Relaxed structures from a DFT study of Hg on Si's site in SiO2 (P3221)

They can include metastable forms and reference structures, such as a clean host or a free molecule. Learned potentials proposed many of the starting structures, and made any amorphous part.

A periodic cell (HgO96Si47, charge -1, net moment 1 μB), relaxed in r2SCAN:
144
Lattice="-12.2978 4.2601 0 -2.4596 -12.7802 0 7.3787 4.2601 10.8319" pbc="T T T"
Si -3.594 -6.286 0.029
Si -11.033 -2.041 0.021
Si -1.257 -2.006 0.085
O -4.482 -10.231 0.285
O -11.592 -5.949 0.375
O -6.952 -6.005 0.576
O -2.132 -6.003 0.645
O -7.078 2.444 0.644
O -9.586 -1.762 0.677
O -4.649 -1.771 0.703
O -12.083 2.525 0.698
O -7.112 -2.519 1.12
O -9.579 1.766 1.128
O -4.559 1.868 1.14
O -4.563 -6.757 1.232
O -9.334 -6.748 1.241
O -12.026 -2.601 1.168
O -2.231 -2.528 1.269
O -1.484 -10.652 1.412
Si -10.855 -6.482 1.724
Hg -3.287 -11.347 1.806
Si -6.051 -6.559 1.806
Si -1.182 -6.571 1.829
Si -8.541 -2.247 1.806
Si -11.013 2.035 1.806
Si -6.017 1.999 1.783
Si -3.716 -2.361 1.888
O -2.33 0.217 2.2
O -11.453 -7.852 2.343
O -6.625 -7.947 2.38
O -4.246 -3.812 2.371
O -6.492 0.594 2.444
O -1.798 -7.898 2.472
O -9.02 -3.621 2.492
O 0.801 -3.602 2.484
O -10.899 -5.379 2.909
O -8.438 -1.099 2.935
O 1.395 -1.053 2.913
O -6.081 -5.502 3.036
O -1.037 -5.428 2.968
O -6.033 3.105 2.966
O -3.81 -1.455 3.237
O -3.656 -9.754 3.327
Si -9.932 4.346 3.526
Si -7.517 -8.55 3.583
Si -9.978 -4.264 3.619
Si -5.136 -4.333 3.62
Si -0.133 -4.272 3.619
Si -2.885 -0.173 3.641
Si -7.474 0.014 3.591
Si -2.666 -8.57 3.684
O -6.048 -3.152 4.235
O -8.398 1.184 4.207
O 1.437 1.209 4.207
O -8.422 -7.399 4.262
O -3.566 -7.373 4.329
O -1.094 -3.15 4.26
O -10.915 -3.128 4.273
O -3.717 1.011 4.352
O -1.748 -0.644 4.712
O -4.11 3.599 4.727
O -9.001 3.696 4.677
O -1.567 -9.039 4.812
O -9.067 -4.914 4.785
O -4.191 -4.879 4.811
O 0.819 -4.877 4.776
O -6.61 -0.646 4.785
Si -8.514 -6.287 5.425
Si 1.313 -6.265 5.433
Si -6.091 -2.04 5.41
Si -1.184 -1.995 5.385
Si -3.637 2.222 5.416
Si -8.513 2.318 5.353
Si 1.343 2.311 5.388
Si -3.642 -6.252 5.465
O 0.273 -1.703 6.014
O -7.078 2.581 6.036
O -7.069 -6.018 6.089
O -2.176 -5.975 6.074
O -9.533 -1.78 6.093
O -4.644 -1.785 6.075
O -2.178 2.428 6.058
O 2.805 2.477 6.053
O 2.74 -2.439 6.485
O 0.322 1.77 6.528
O 0.289 -6.743 6.584
O -7.088 -2.568 6.569
O -2.165 -2.507 6.562
O -4.632 1.845 6.637
O -7.047 5.979 6.593
O -4.622 -6.73 6.668
Si -1.169 -6.496 7.222
Si -3.613 -2.263 7.222
Si 1.289 -2.23 7.157
Si -1.132 1.976 7.192
Si 3.786 1.962 7.222
Si -6.11 2.063 7.222
Si -6.092 -6.491 7.287
Si -8.524 -2.292 7.252
O 0.761 -3.623 7.776
O -6.661 0.674 7.807
O -1.685 -7.882 7.86
O 3.224 -7.914 7.916
O -4.126 -3.639 7.881
O -1.611 0.594 7.874
O 3.264 0.572 7.851
O -4.177 4.927 7.959
O -1.117 -5.364 8.369
O 3.905 -5.42 8.386
O -6.041 -5.348 8.43
O -3.511 -1.131 8.368
O 1.367 -1.147 8.355
O -1.071 3.106 8.35
O 3.831 3.069 8.391
O -6.075 3.16 8.408
Si -0.144 -4.232 8.978
Si -7.485 0 9.027
Si -2.567 -0.005 9.034
Si 2.323 -0.03 9.019
Si -0.151 4.25 9.01
Si 2.246 -8.528 9.056
Si -5.059 -4.232 9.059
Si -5.13 4.271 9.091
O 1.232 -7.423 9.632
O -1.058 -3.07 9.633
O 3.857 -3.161 9.716
O -5.947 -3.069 9.732
O -3.514 1.141 9.658
O 1.41 1.135 9.659
O -1.106 5.372 9.668
O -6.079 5.382 9.766
O 0.789 -4.858 10.115
O -6.395 -0.535 10.092
O -4.104 -4.888 10.183
O 3.24 -0.666 10.182
O -1.625 -0.598 10.209
O -4.205 3.604 10.237
O 0.788 3.628 10.17
O 5.614 3.62 10.237
Si 1.376 -6.236 10.76
Si -1.058 -1.979 10.824
Si -5.787 -1.849 10.802
Si 1.304 2.249 10.824
Si -1.153 6.499 10.825

A periodic cell (HgO96Si47, charge -2), relaxed in r2SCAN:
144
Lattice="-12.2978 4.2601 0 -2.4596 -12.7802 0 7.3787 4.2601 10.8319" pbc="T T T"
Si -6.002 -10.489 0.009
Si -1.181 -2.005 0.021
Si -8.439 -6.29 0.05
Hg -13.595 -5.947 0.182
O -11.421 -5.689 0.52
O -6.93 -6.03 0.585
O -2.167 -5.957 0.597
O -12.014 2.442 0.639
O -7.098 2.555 0.596
O -4.557 -10.313 0.68
O -4.642 -1.768 0.668
O -9.583 -1.735 0.67
O -7.104 -2.472 1.147
O -9.53 1.771 1.149
O -4.623 1.846 1.13
O -4.536 -6.748 1.212
O -12.013 -2.535 1.17
O -2.188 -2.473 1.206
O -9.265 -6.814 1.338
O -2.234 -11.467 1.572
Si -6.017 -6.541 1.81
Si -1.191 -6.535 1.752
Si -10.817 -6.424 1.753
Si -3.661 -2.306 1.839
Si -8.554 -2.225 1.811
Si -10.987 2.008 1.797
Si -6.091 2.059 1.752
Si -3.66 -10.908 1.923
O -11.567 -7.782 2.287
O -6.555 -7.928 2.434
O -1.754 -7.905 2.391
O -4.154 -3.724 2.434
O -6.592 0.659 2.387
O -9.021 -3.616 2.467
O -11.475 0.616 2.463
O -2.065 0.64 2.517
O -1.079 -5.419 2.933
O 1.372 -1.112 2.93
O -6.031 3.154 2.94
O -3.621 -9.695 3.032
O -6.023 -5.443 3.002
O -8.454 -1.094 2.966
O -10.761 -5.49 3.114
O -3.693 -1.271 3.083
Si -10.012 4.373 3.457
Si -7.516 -8.52 3.593
Si -2.65 -8.54 3.58
Si -5.083 -4.296 3.635
Si -0.14 -4.285 3.59
Si -7.486 0.042 3.585
Si -9.891 -4.268 3.664
Si -2.814 -0.075 3.72
O -3.545 -7.361 4.22
O -1.074 -3.132 4.224
O 1.366 1.18 4.243
O -8.409 -7.363 4.267
O -10.82 -3.12 4.313
O -5.994 -3.124 4.254
O -8.39 1.196 4.254
O -3.763 0.995 4.458
O -9.026 3.748 4.588
O -6.51 -0.602 4.696
O -4.123 3.59 4.733
O -1.675 -9.1 4.751
O -4.171 -4.909 4.82
O 0.775 -4.902 4.771
O -8.893 -4.818 4.815
O -1.763 -0.664 4.796
Si -8.515 2.416 5.31
Si -3.624 -6.301 5.43
Si -8.472 -6.246 5.43
Si -6.054 -1.981 5.405
Si -1.185 -2.037 5.409
Si 1.293 2.291 5.398
Si 1.34 -6.251 5.457
Si -3.694 2.234 5.49
O -7.066 2.802 5.921
O 0.263 -1.731 6.048
O -7.019 -6.073 6.093
O -2.173 -6.026 6.08
O -4.608 -1.787 6.089
O -2.216 2.432 6.102
O 2.74 2.531 6.072
O -9.56 -1.666 6.179
O -7.116 -2.428 6.519
O 2.762 -2.312 6.479
O -4.604 -6.922 6.554
O 0.294 -6.794 6.562
O -2.161 -2.608 6.551
O 0.278 1.794 6.557
O -7.075 6.067 6.558
O -4.711 1.887 6.687
Si -6.231 2.148 7.146
Si -6.041 -6.648 7.246
Si -1.142 -6.512 7.226
Si -3.609 -2.358 7.241
Si 1.321 -2.179 7.184
Si -1.168 1.976 7.25
Si 3.77 2.043 7.214
Si -8.496 -2.19 7.305
O -7.004 0.796 7.501
O -4.1 -3.772 7.814
O 0.846 -3.578 7.84
O -4.208 4.759 7.834
O -1.671 -7.884 7.886
O -9.038 -3.601 7.879
O -1.624 0.584 7.912
O 3.27 0.661 7.882
O -5.897 -5.614 8.438
O -0.998 -5.379 8.366
O -3.446 -1.225 8.378
O 1.369 -1.065 8.354
O -6.191 3.147 8.418
O -1.087 3.13 8.389
O 3.844 3.165 8.371
O 3.882 -5.362 8.489
Si -7.56 0.22 8.929
Si 2.334 -8.49 9.035
Si -5.173 -4.246 8.983
Si -0.063 -4.232 9.013
Si 2.3 0.061 9.032
Si -5.152 4.218 9.036
Si -0.174 4.295 9.035
Si -2.559 -0.084 9.077
O -6.229 -3.155 9.292
O 3.658 -2.967 9.558
O 1.354 1.228 9.625
O -1.107 5.454 9.645
O 1.387 -7.361 9.684
O -1.024 -3.142 9.7
O -3.465 1.106 9.669
O -6.043 5.394 9.689
O -6.353 0.107 9.922
O -4.21 -4.806 10.203
O 0.907 -4.845 10.15
O -1.554 -0.651 10.208
O -4.211 3.564 10.17
O 5.677 3.629 10.207
O 0.759 3.698 10.218
O 3.177 -0.525 10.256
Si 3.741 -1.946 10.804
Si -3.642 2.2 10.826
Si 1.282 2.302 10.83
Si -1.197 6.6 10.798

A periodic cell (HgO96Si47), relaxed in HSEsol:
144
Lattice="-12.3311 4.2716 0 -2.4662 -12.8149 0 7.3987 4.2716 10.8366" pbc="T T T"
Si -6.084 -2.103 0.011
Si -8.669 -6.183 0.145
Si -8.546 2.231 0.073
O -12.033 2.916 0.416
O -2.26 -6.306 0.536
O -4.674 -10.222 0.626
O -9.605 -1.831 0.597
O -4.647 -1.837 0.666
O -7.101 2.378 0.745
O -7.221 -5.914 0.779
O -12.18 -5.8 0.798
O -4.782 -6.872 0.979
O -2.238 -10.989 1.121
O -12.076 -2.557 1.105
O -7.133 -2.562 1.138
O -2.112 -2.34 1.061
O -4.606 1.718 1.111
O -9.65 2.044 1.216
O -9.719 -6.572 1.307
Si -11.166 2.322 1.635
Si -1.201 -6.549 1.726
Si -3.671 -10.713 1.786
Si -6.114 -6.493 1.791
Si -8.565 -2.197 1.764
Si -3.547 -2.233 1.768
Si -6.016 1.934 1.843
Si -11.16 -6.271 1.967
O 0.389 -3.298 1.985
O -3.924 -3.642 2.448
O -6.7 -7.802 2.501
O -1.733 0.748 2.461
O -1.621 -7.856 2.558
O -11.688 -7.635 2.636
O -9.081 -3.483 2.56
O -6.433 0.574 2.576
O -1.135 -5.287 2.722
O -8.462 -0.979 2.791
O -3.559 -9.573 2.917
O -5.795 -5.397 2.913
O -3.521 -1.106 2.912
O 1.209 -0.937 2.879
O -5.906 3.074 2.962
O -10.983 -5.134 3.13
Si -0.225 -4.057 3.253
Si -7.476 -8.608 3.645
Si -2.622 -8.491 3.641
Si -4.893 -4.258 3.577
Si -7.512 -0.002 3.621
Si -2.616 0.027 3.593
Si -9.756 -4.279 3.749
Si 2.164 0.091 3.658
O 1.069 -4.471 4.087
O -1.205 -3.114 4.135
O -5.849 -3.103 4.156
O -3.525 -7.337 4.291
O -3.586 1.071 4.322
O -8.394 1.171 4.257
O 1.184 1.123 4.394
O -8.475 -7.724 4.527
O -8.673 -5.195 4.457
O -1.661 -0.615 4.715
O -9.259 3.589 4.737
O -3.919 3.61 4.657
O -1.762 -9.165 4.818
O -4.05 -4.86 4.81
O -6.743 -0.754 4.821
O -10.265 -3.288 5.011
Si -1.209 -2.028 5.322
O -9.22 -2.379 5.405
Si -6.032 -2.08 5.376
Si -3.622 2.238 5.422
Si -8.664 2.254 5.407
Si -8.473 -6.425 5.459
Si -3.574 -6.246 5.473
Si 1.214 2.291 5.491
Hg 0.672 -5.56 5.633
O 0.245 -1.85 5.974
O 2.713 2.496 6.015
O -4.627 -1.719 6.059
O -2.203 2.413 6.145
O -7.281 2.614 6.145
O -7.067 -6.142 6.16
O -2.141 -6.042 6.169
O -6.956 -2.743 6.532
O 2.645 -2.623 6.511
O -2.197 -2.504 6.503
O -4.766 1.891 6.491
O -4.584 -6.753 6.615
O -7.146 6.224 6.571
O 0.284 1.867 6.729
Si -8.49 -2.488 6.933
O 0.228 -6.793 7.083
Si -3.622 -2.259 7.196
Si 1.214 -2.284 7.176
Si -6.185 2.106 7.205
Si 3.714 2.08 7.197
Si -6.021 -6.565 7.295
Si -1.201 1.979 7.318
Si -1.289 -6.506 7.479
O -9.177 -3.685 7.708
O -4.15 -3.635 7.828
O -6.65 0.699 7.823
O 0.596 -3.569 7.937
O -8.514 -1.15 7.857
O -1.656 0.561 7.913
O 3.268 0.685 7.856
O -4.033 4.862 7.941
O -1.95 -7.844 8.047
O 1.365 -1.089 8.234
O 3.687 3.216 8.335
O -5.95 -5.422 8.425
O -3.529 -1.177 8.383
O -6.038 3.216 8.362
O -1.218 3.064 8.505
O -1.324 -5.294 8.558
Si -7.639 -0.122 8.784
Si 2.203 -8.468 8.907
Si -4.958 -4.315 9.041
Si -2.645 -0.012 9.043
Si 2.346 -0.043 8.956
Si -5.06 4.294 9.043
Si -0.298 -4.2 9.137
Si -0.284 4.181 9.178
O 1.394 -7.282 9.604
O 3.714 -3.371 9.558
O -3.606 1.147 9.605
O -5.932 5.498 9.647
O 1.434 1.024 9.729
O -5.797 -3.227 9.854
O -1.17 -3.067 9.868
O -6.742 -0.854 9.904
O 3.294 -0.817 10
O 5.627 3.717 10.02
O -1.223 5.203 9.973
O -3.915 -4.995 10.053
O 0.698 -4.852 10.222
O 0.785 3.527 10.182
O -4.205 3.614 10.215
O -1.773 -0.566 10.271
Si 3.695 -2.213 10.687
Si 6.258 2.426 10.71
Si 1.286 -6.227 10.805
Si -6.111 -2.003 10.834
Si -3.666 2.226 10.801

A periodic cell (HgO96Si47, charge -1, net moment 1 μB), relaxed in HSEsol:
144
Lattice="-12.3311 4.2716 0 -2.4662 -12.8149 0 7.3987 4.2716 10.8366" pbc="T T T"
Si -3.611 -6.326 0.035
Si -11.082 -2.067 0.027
Si -1.274 -2.009 0.096
O -4.511 -10.318 0.25
O -11.649 -5.958 0.388
O -6.997 -6.024 0.596
O -2.169 -6.034 0.674
O -9.662 -1.776 0.717
O -4.704 -1.797 0.733
O -7.131 2.433 0.676
O -12.15 2.538 0.726
O -12.098 -2.623 1.145
O -7.179 -2.523 1.077
O -9.645 1.788 1.101
O -4.596 1.885 1.102
O -9.383 -6.773 1.215
O -4.602 -6.772 1.218
O -2.27 -2.501 1.264
O -1.543 -10.651 1.387
Si -10.887 -6.48 1.716
Hg -3.35 -11.284 1.807
Si -6.076 -6.563 1.807
Si -1.195 -6.583 1.835
Si -8.575 -2.234 1.807
Si -6.033 2.014 1.779
Si -11.058 2.066 1.807
Si -3.742 -2.355 1.897
O -2.336 0.282 2.227
O -11.497 -7.828 2.35
O -6.632 -7.943 2.395
O -4.24 -3.803 2.399
O -1.801 -7.893 2.512
O -9.023 -3.588 2.536
O 0.807 -3.568 2.513
O -6.477 0.623 2.469
O -10.89 -5.367 2.881
O -1.008 -5.423 2.938
O -8.428 -1.064 2.896
O 1.41 -1.023 2.887
O -6.022 3.133 2.939
O -6.083 -5.496 3.017
O -3.813 -1.434 3.225
O -3.606 -9.796 3.363
Si -9.955 4.37 3.517
Si -7.513 -8.579 3.578
Si -5.134 -4.351 3.625
Si -9.98 -4.278 3.627
Si -0.113 -4.285 3.619
Si -2.881 -0.171 3.644
Si -7.467 0.021 3.587
Si -2.64 -8.599 3.714
O -8.381 1.179 4.222
O 1.458 1.204 4.222
O -8.408 -7.445 4.284
O -10.921 -3.173 4.309
O -6.032 -3.178 4.257
O -1.075 -3.197 4.298
O -3.553 -7.432 4.376
O -3.707 0.979 4.402
O -9.019 3.686 4.635
O 0.843 -4.928 4.741
O -1.74 -0.685 4.677
O -4.1 3.571 4.691
O -1.534 -9.075 4.818
O -9.075 -4.966 4.764
O -4.204 -4.938 4.796
O -6.622 -0.678 4.762
Si -8.545 2.325 5.339
Si -8.538 -6.327 5.426
Si 1.308 -6.3 5.435
Si -6.116 -2.057 5.41
Si -1.199 -2.018 5.384
Si -3.658 2.215 5.425
Si 1.342 2.303 5.395
Si -3.666 -6.292 5.48
O 0.235 -1.711 6.04
O -7.118 -6.05 6.123
O -2.22 -5.996 6.108
O -9.595 -1.796 6.125
O -4.692 -1.794 6.105
O -2.22 2.425 6.095
O 2.784 2.451 6.088
O -7.141 2.607 6.061
O 2.71 -2.43 6.437
O -7.143 -2.571 6.539
O -2.208 -2.504 6.538
O 0.288 1.779 6.5
O 0.252 -6.748 6.556
O -4.689 1.883 6.617
O -7.091 5.98 6.561
O -4.668 -6.75 6.661
Si 1.285 -2.221 7.148
Si -1.183 -6.495 7.225
Si -3.633 -2.25 7.225
Si -1.142 1.994 7.196
Si 3.8 1.961 7.225
Si -6.15 2.108 7.225
Si -6.118 -6.495 7.302
Si -8.554 -2.286 7.254
O 0.781 -3.605 7.789
O -6.685 0.731 7.833
O -1.681 -7.865 7.894
O -4.127 -3.612 7.912
O -1.601 0.629 7.911
O 3.298 0.588 7.889
O 3.248 -7.903 7.95
O -4.183 4.981 8.014
O -1.097 -5.347 8.342
O -3.499 -1.105 8.345
O 1.399 -1.132 8.328
O -1.046 3.14 8.325
O 3.942 -5.409 8.355
O -6.035 -5.331 8.41
O 3.884 3.086 8.362
O -6.086 3.216 8.389
Si -0.117 -4.243 8.971
Si -7.488 0.004 9.025
Si -2.559 -0.004 9.04
Si 2.349 -0.041 9.024
Si -0.131 4.26 9.015
Si 2.266 -8.554 9.055
Si -5.052 -4.243 9.066
Si -5.14 4.291 9.111
O 1.227 -7.482 9.632
O -1.02 -3.099 9.654
O -3.501 1.124 9.688
O 1.439 1.105 9.686
O -1.086 5.349 9.709
O 3.889 -3.207 9.759
O -5.936 -3.108 9.773
O -6.082 5.382 9.814
O -6.393 -0.572 10.048
O 0.814 -4.911 10.074
O 0.809 3.6 10.141
O -4.093 -4.939 10.152
O 3.253 -0.713 10.166
O -1.631 -0.637 10.193
O -4.229 3.576 10.228
O 5.627 3.611 10.228
Si 1.368 -6.285 10.736
Si -1.064 -2.001 10.825
Si -5.81 -1.863 10.806
Si 1.295 2.232 10.824
Si -1.165 6.499 10.831

A periodic cell (HgO96Si47, charge -2), relaxed in HSEsol:
144
Lattice="-12.3311 4.2716 0 -2.4662 -12.8149 0 7.3987 4.2716 10.8366" pbc="T T T"
Si -6.022 -10.527 0.002
Si -1.198 -2.022 0.02
Si -8.461 -6.322 0.058
Hg -13.55 -6.049 0.14
O -11.443 -5.725 0.528
O -6.968 -6.044 0.606
O -2.207 -5.972 0.6
O -7.149 2.541 0.622
O -4.593 -10.336 0.687
O -9.646 -1.757 0.693
O -4.696 -1.791 0.692
O -12.088 2.457 0.67
O -12.081 -2.543 1.141
O -7.164 -2.482 1.108
O -9.596 1.782 1.113
O -4.66 1.865 1.099
O -4.572 -6.751 1.193
O -2.233 -2.469 1.178
O -9.292 -6.832 1.338
O -2.262 -11.439 1.58
Si -1.213 -6.544 1.732
Si -6.035 -6.54 1.815
Si -10.831 -6.439 1.764
Si -3.686 -2.297 1.841
Si -8.587 -2.219 1.806
Si -11.03 2.03 1.792
Si -6.108 2.075 1.75
Si -3.682 -10.896 1.926
O -11.582 -7.78 2.315
O -1.757 -7.898 2.403
O -6.585 0.689 2.415
O -6.561 -7.913 2.461
O -4.16 -3.698 2.474
O -9.036 -3.591 2.497
O -11.503 0.65 2.476
O -2.083 0.71 2.549
O -1.066 -5.412 2.887
O -8.448 -1.071 2.928
O 1.399 -1.093 2.902
O -6.023 3.186 2.91
O -3.642 -9.671 3.009
O -6.017 -5.432 2.987
O -10.758 -5.489 3.099
O -3.683 -1.241 3.055
Si -10.016 4.377 3.461
Si -7.514 -8.55 3.591
Si -2.646 -8.556 3.571
Si -5.087 -4.303 3.649
Si -0.126 -4.306 3.574
Si -7.485 0.04 3.582
Si -9.89 -4.285 3.672
Si -2.802 -0.069 3.719
O -3.516 -7.384 4.241
O -8.405 -7.42 4.298
O -5.998 -3.154 4.295
O -1.048 -3.179 4.252
O 1.402 1.15 4.268
O -8.389 1.169 4.275
O -10.817 -3.171 4.361
O -3.746 0.949 4.52
O -9.036 3.712 4.563
O -1.676 -9.164 4.713
O 0.794 -4.963 4.72
O -1.733 -0.701 4.743
O -6.521 -0.634 4.675
O -4.123 3.548 4.699
O -8.884 -4.868 4.786
O -4.184 -4.946 4.815
Si -8.546 2.393 5.312
Si -8.5 -6.285 5.431
Si -3.643 -6.327 5.436
Si -1.183 -2.057 5.399
Si -6.085 -1.994 5.418
Si 1.282 2.279 5.391
Si 1.334 -6.285 5.457
Si -3.711 2.22 5.501
O -7.121 2.778 5.956
O -7.073 -6.108 6.13
O -2.22 -6.04 6.122
O -4.656 -1.797 6.121
O 0.241 -1.746 6.071
O -2.256 2.434 6.142
O 2.705 2.529 6.099
O -9.628 -1.67 6.211
O -4.652 -6.955 6.52
O 0.254 -6.795 6.533
O -2.196 -2.591 6.517
O -7.174 -2.4 6.511
O 2.74 -2.332 6.454
O 0.239 1.8 6.522
O -7.135 6.092 6.521
O -4.753 1.911 6.678
Si -6.06 -6.669 7.246
Si -1.156 -6.508 7.234
Si -3.619 -2.348 7.237
Si 1.321 -2.172 7.185
Si 3.768 2.066 7.21
Si -6.257 2.157 7.168
Si -8.54 -2.166 7.314
Si -1.178 1.993 7.255
O -6.983 0.803 7.577
O -4.079 -3.758 7.829
O -1.662 -7.868 7.919
O 3.28 -7.844 7.907
O 0.852 -3.55 7.869
O 3.294 0.701 7.915
O -4.208 4.79 7.865
O -1.617 0.618 7.95
O -0.979 -5.365 8.347
O 1.405 -1.038 8.324
O 3.875 3.208 8.333
O -5.865 -5.62 8.408
O -3.43 -1.21 8.357
O -6.197 3.181 8.41
O -1.056 3.159 8.368
O 3.887 -5.347 8.483
Si 2.354 -8.509 9.032
Si -5.146 -4.27 8.971
Si -0.046 -4.24 9.018
Si 2.318 0.074 9.033
Si -7.606 0.233 8.974
Si -5.151 4.224 9.044
Si -0.156 4.309 9.039
Si -2.55 -0.088 9.083
O -6.205 -3.193 9.293
O 3.645 -2.94 9.543
O 1.366 1.225 9.632
O 1.41 -7.405 9.711
O -1.001 -3.174 9.736
O -3.466 1.073 9.699
O -6.029 5.384 9.724
O -1.094 5.447 9.667
O 0.923 -4.888 10.123
O -6.494 0.09 10.052
O -4.213 3.533 10.147
O -4.197 -4.846 10.182
O -1.56 -0.691 10.198
O 5.697 3.604 10.175
O 0.767 3.687 10.207
O 3.173 -0.525 10.257
Si 3.732 -1.944 10.8
Si -3.664 2.183 10.83
Si 1.27 2.294 10.829
Si -1.207 6.599 10.799
